Relaxed surfaces of Nb2F5 (Im-3m)

Miller indices refer to the conventional cell with roughly a = 8.2 Å. A slab's termination, or an adsorbate's site, needn't be the most stable one. Unless it was free, the lattice is the bulk crystal's, which may come from another functional.

A (100) slab (45 F and 18 Nb atoms, net moment 1.2 μB), relaxed in r2SCAN:
63
Lattice="8.2018 0 0 0 8.2018 0 0 0 27.1067" pbc="T T F"
F 2.052 0 7.361
F 6.15 0 7.361
F 0 2.052 7.361
F 0 6.15 7.361
Nb 0 0 7.536
Nb 1.97 0 9.442
F 4.101 0 9.401
Nb 6.232 0 9.442
Nb 0 1.97 9.442
F 2.062 2.062 9.422
F 6.14 2.062 9.422
F 0 4.101 9.401
F 2.062 6.14 9.422
F 6.14 6.14 9.422
Nb 0 6.232 9.442
F 4.101 4.101 9.601
Nb 0 0 11.411
F 2.068 0 11.503
F 6.133 0 11.503
F 4.101 2.039 11.497
F 0 2.068 11.503
F 2.039 4.101 11.497
Nb 4.101 4.101 11.534
F 6.163 4.101 11.497
F 0 6.133 11.503
F 4.101 6.163 11.497
F 0 0 13.553
F 4.101 0 13.553
F 2.045 2.045 13.553
F 6.157 2.045 13.553
Nb 4.101 2.123 13.553
F 0 4.101 13.553
Nb 2.123 4.101 13.553
Nb 6.079 4.101 13.553
Nb 4.101 6.079 13.553
F 2.045 6.157 13.553
F 6.157 6.157 13.553
F 2.068 0 15.604
F 6.133 0 15.604
F 4.101 2.039 15.61
F 0 2.068 15.604
F 2.039 4.101 15.61
Nb 4.101 4.101 15.573
F 6.163 4.101 15.61
F 0 6.133 15.604
F 4.101 6.163 15.61
Nb 0 0 15.696
F 4.101 4.101 17.506
Nb 1.97 0 17.665
F 4.101 0 17.706
Nb 6.232 0 17.665
Nb 0 1.97 17.665
F 2.062 2.062 17.685
F 6.14 2.062 17.685
F 0 4.101 17.706
F 2.062 6.14 17.685
F 6.14 6.14 17.685
Nb 0 6.232 17.665
Nb 0 0 19.571
F 2.052 0 19.746
F 6.15 0 19.746
F 0 2.052 19.746
F 0 6.15 19.746

A (110) slab (30 F and 12 Nb atoms, net moment 2 μB), relaxed in r2SCAN:
42
Lattice="7.103 0 0 -2.3677 6.6967 0 0 0 26.4131" pbc="T T F"
F 2.317 3.385 7.391
F 4.6 1.77 7.474
F 2.344 0.82 8.819
F 4.743 4.214 8.819
F -0.007 2.522 8.856
Nb 3.513 2.538 8.868
F 2.355 5.863 8.856
Nb 1.245 4.142 8.96
Nb 1.233 1.733 10.305
F 4.752 1.662 10.28
F -0.006 5.027 10.332
Nb 3.512 4.956 10.305
F -2.333 6.672 10.266
Nb 3.522 2.532 11.687
Nb 1.247 4.141 11.72
F 2.379 0.814 11.754
F -0.001 2.494 11.776
F 4.761 4.182 11.754
F 2.384 5.867 11.776
F 4.77 1.649 13.18
F 2.396 3.328 13.227
F 0.035 4.998 13.233
F -2.339 6.677 13.186
F 0.016 2.518 14.637
F 2.366 5.842 14.637
F 2.393 0.834 14.659
Nb 5.982 0.793 14.693
F 4.747 4.162 14.659
Nb -1.214 5.881 14.726
Nb 1.144 1.608 16.108
F 4.73 1.678 16.081
F 2.402 3.324 16.147
F 0.017 5.011 16.133
Nb 3.601 5.082 16.108
Nb 5.981 0.794 17.453
Nb -1.222 5.887 17.545
F 2.376 0.865 17.594
F -0.012 2.515 17.558
F 4.711 4.168 17.594
F 2.36 5.87 17.558
F -0.135 5.118 18.939
F 7.052 0.036 19.022

A (310) slab (60 F and 24 Nb atoms, net moment 1.9 μB), relaxed in r2SCAN with the first 38 atoms held:
84
Lattice="8.2018 0 0 -4.1009 12.9682 0 0 0 27.7786" pbc="T T F"
Nb 0 4.564 11.87
F -2.062 11.012 11.94
F 2.062 11.012 11.94
F 2.062 4.535 11.955
F 6.139 4.535 11.955
Nb 0 11.097 11.969
F 0 0 12.592
Nb 2.129 0 12.592
Nb 6.073 0 12.592
F 0 6.492 12.608
F 4.101 6.476 12.577
Nb 4.101 1.871 13.216
F 2.038 1.957 13.245
F 6.163 1.957 13.245
F -2.038 8.433 13.229
F 2.038 8.433 13.229
Nb 4.101 8.405 13.315
F 0 3.89 13.889
F 4.101 3.89 13.889
F 0 10.359 13.897
F 4.101 10.39 13.882
F 2.038 5.824 14.534
F 6.163 5.824 14.534
F -2.062 12.316 14.549
Nb 0 12.345 14.463
F 2.062 12.316 14.549
Nb 4.101 5.91 14.562
F 0 1.289 15.171
F 4.101 1.304 15.201
Nb -2.129 7.781 15.186
F 0 7.781 15.186
Nb 2.129 7.781 15.186
F 2.062 3.246 15.823
F 6.139 3.246 15.823
F -2.038 9.738 15.838
F 2.038 9.738 15.838
Nb 4.101 9.652 15.81
Nb 0 3.217 15.909
F 0 3.864 7.381
F 2.057 5.832 8.005
F 6.144 5.832 8.005
Nb 0 5.784 8.198
F 0 7.79 8.659
F 2.069 3.205 9.313
F 6.133 3.205 9.313
Nb 0 3.377 9.412
Nb 1.962 5.193 9.998
F 4.101 5.194 9.95
Nb 6.24 5.193 9.998
F 0 11.682 9.969
F 2.043 0.628 10.604
F 6.158 0.628 10.604
Nb 0 7.044 10.616
F -2.067 7.152 10.626
F 2.067 7.152 10.626
Nb 4.101 0.609 10.77
F 0 2.556 11.302
F 4.101 2.6 11.275
F 0 9.083 11.261
F 4.101 9.028 11.484
F 0 11.734 16.289
F 0 5.196 16.486
F 4.101 5.193 16.491
F 4.101 11.664 16.518
F 2.058 0.623 17.135
F 6.144 0.623 17.135
F -2.051 7.136 17.129
F 2.051 7.136 17.129
Nb 4.101 7.154 17.121
Nb 0 0.711 17.15
Nb 1.973 2.579 17.778
F 4.101 2.589 17.81
Nb 6.228 2.579 17.778
F 4.101 9.096 17.781
Nb 0 4.483 18.431
F 2.067 4.52 18.449
F 6.135 4.52 18.449
F 4.101 6.6 18.96
F 0 6.299 19.051
F 4.101 12.938 19.083
Nb 0 1.961 19.598
F 2.049 1.911 19.739
F 6.152 1.911 19.739
F 0 3.839 20.41

A (100) slab (45 F and 18 Nb atoms, net moment 0.9 μB), relaxed in r2SCAN with the first 42 atoms held:
63
Lattice="8.2018 0 0 0 8.2018 0 0 0 29.1452" pbc="T T F"
Nb 0 0 11.425
F 2.062 0 11.515
F 6.139 0 11.515
F 4.101 2.038 11.491
F 0 2.062 11.515
F 2.038 4.101 11.491
F 6.163 4.101 11.491
F 0 6.139 11.515
F 4.101 6.163 11.491
Nb 4.101 4.101 11.581
F 0 0 13.553
F 4.101 0 13.553
F 2.038 2.038 13.553
F 6.163 2.038 13.553
Nb 4.101 2.129 13.553
F 0 4.101 13.553
Nb 2.129 4.101 13.553
Nb 6.073 4.101 13.553
Nb 4.101 6.073 13.553
F 2.038 6.163 13.553
F 6.163 6.163 13.553
Nb 4.101 4.101 15.525
F 2.062 0 15.592
F 6.139 0 15.592
F 4.101 2.038 15.616
F 0 2.062 15.592
F 2.038 4.101 15.616
F 6.163 4.101 15.616
F 0 6.139 15.592
F 4.101 6.163 15.616
Nb 0 0 15.682
Nb 1.972 0 17.654
F 4.101 0 17.654
Nb 6.23 0 17.654
Nb 0 1.972 17.654
F 2.062 2.062 17.654
F 6.139 2.062 17.654
F 0 4.101 17.654
F 4.101 4.101 17.654
F 2.062 6.139 17.654
F 6.139 6.139 17.654
Nb 0 6.23 17.654
F 2.056 0 7.36
F 6.146 0 7.36
F 0 2.056 7.36
F 0 6.146 7.36
Nb 0 0 7.547
Nb 1.962 0 9.45
F 4.101 0 9.405
Nb 6.24 0 9.45
Nb 0 1.962 9.45
F 2.08 2.08 9.422
F 6.122 2.08 9.422
F 0 4.101 9.405
F 2.08 6.122 9.422
F 6.122 6.122 9.422
Nb 0 6.24 9.45
Nb 0 0 19.685
F 2.056 0 19.698
F 6.146 0 19.698
F 0 2.056 19.698
F 0 6.146 19.698
F 0 0 21.597

A (211) slab (60 F and 24 Nb atoms, net moment 1.3 μB), relaxed in r2SCAN with the first 43 atoms held:
84
Lattice="7.103 0 0 0 11.5991 0 0 0 30.6995" pbc="T T F"
Nb 1.229 0 11.654
F 7.089 1.458 12.422
F 0 4.341 12.442
F 0 7.258 12.442
F 7.089 10.141 12.422
Nb 3.506 1.394 12.459
Nb 3.506 10.205 12.459
F 2.368 2.917 13.264
F 2.368 5.8 13.264
F 2.368 8.682 13.264
Nb 1.229 1.394 14.069
F 4.749 1.458 14.106
F 4.735 4.341 14.087
F 4.735 7.258 14.087
F 4.749 10.141 14.106
Nb 1.229 10.205 14.069
Nb 3.506 0 14.875
F 7.089 0 14.948
F 0 2.9 14.939
F 0.014 5.8 14.929
F 0 8.699 14.939
Nb 3.597 5.8 15.003
F 2.368 1.458 15.79
F 2.354 4.341 15.771
Nb 5.874 4.405 15.808
Nb 5.874 7.194 15.808
F 2.354 7.258 15.771
F 2.368 10.141 15.79
F 4.735 0 16.613
F 4.735 2.883 16.613
F 4.735 8.716 16.613
F 0 1.458 17.435
Nb 3.597 4.405 17.418
Nb 3.597 7.194 17.418
F 0 10.141 17.435
F 0.014 4.341 17.455
F 0.014 7.258 17.455
Nb 5.874 5.8 18.223
F 2.382 0 18.277
F 2.368 2.9 18.287
F 2.354 5.8 18.297
F 2.368 8.699 18.287
Nb 5.964 0 18.351
F 7.011 4.378 7.359
F 7.053 7.278 7.392
F 2.164 3.008 8.241
F 2.338 5.833 8.174
Nb 5.948 5.81 8.371
Nb 1.105 4.387 9.083
F 4.692 4.351 9.073
Nb 1.078 7.155 9.138
F 4.691 7.308 9.063
F 7.044 2.863 9.894
F 7.083 8.748 9.893
F 2.364 1.433 10.72
F 2.368 4.331 10.734
Nb 5.948 4.416 10.727
Nb 5.955 7.194 10.731
F 2.368 7.268 10.736
F 2.364 10.159 10.698
F 4.75 -0.001 11.543
Nb 1.126 5.792 11.515
F 4.75 2.865 11.585
F 4.705 5.811 11.627
F 4.739 8.729 11.566
Nb 1.148 1.407 19.142
F 4.738 1.454 19.131
F 4.718 4.327 19.131
F 4.724 7.261 19.115
F 4.732 10.156 19.14
Nb 1.148 10.2 19.154
F 6.95 5.772 19.824
F 0.012 2.905 19.959
F 0.019 8.703 19.964
Nb 5.999 1.382 20.756
F 2.394 1.491 20.78
F 2.391 10.172 20.786
Nb 5.962 10.174 20.808
Nb 1.185 0.019 21.609
F 4.756 0.029 21.642
F 4.915 8.794 21.624
F 0.008 1.494 22.46
F 0.026 10.184 22.498
F 2.3 0.041 23.17
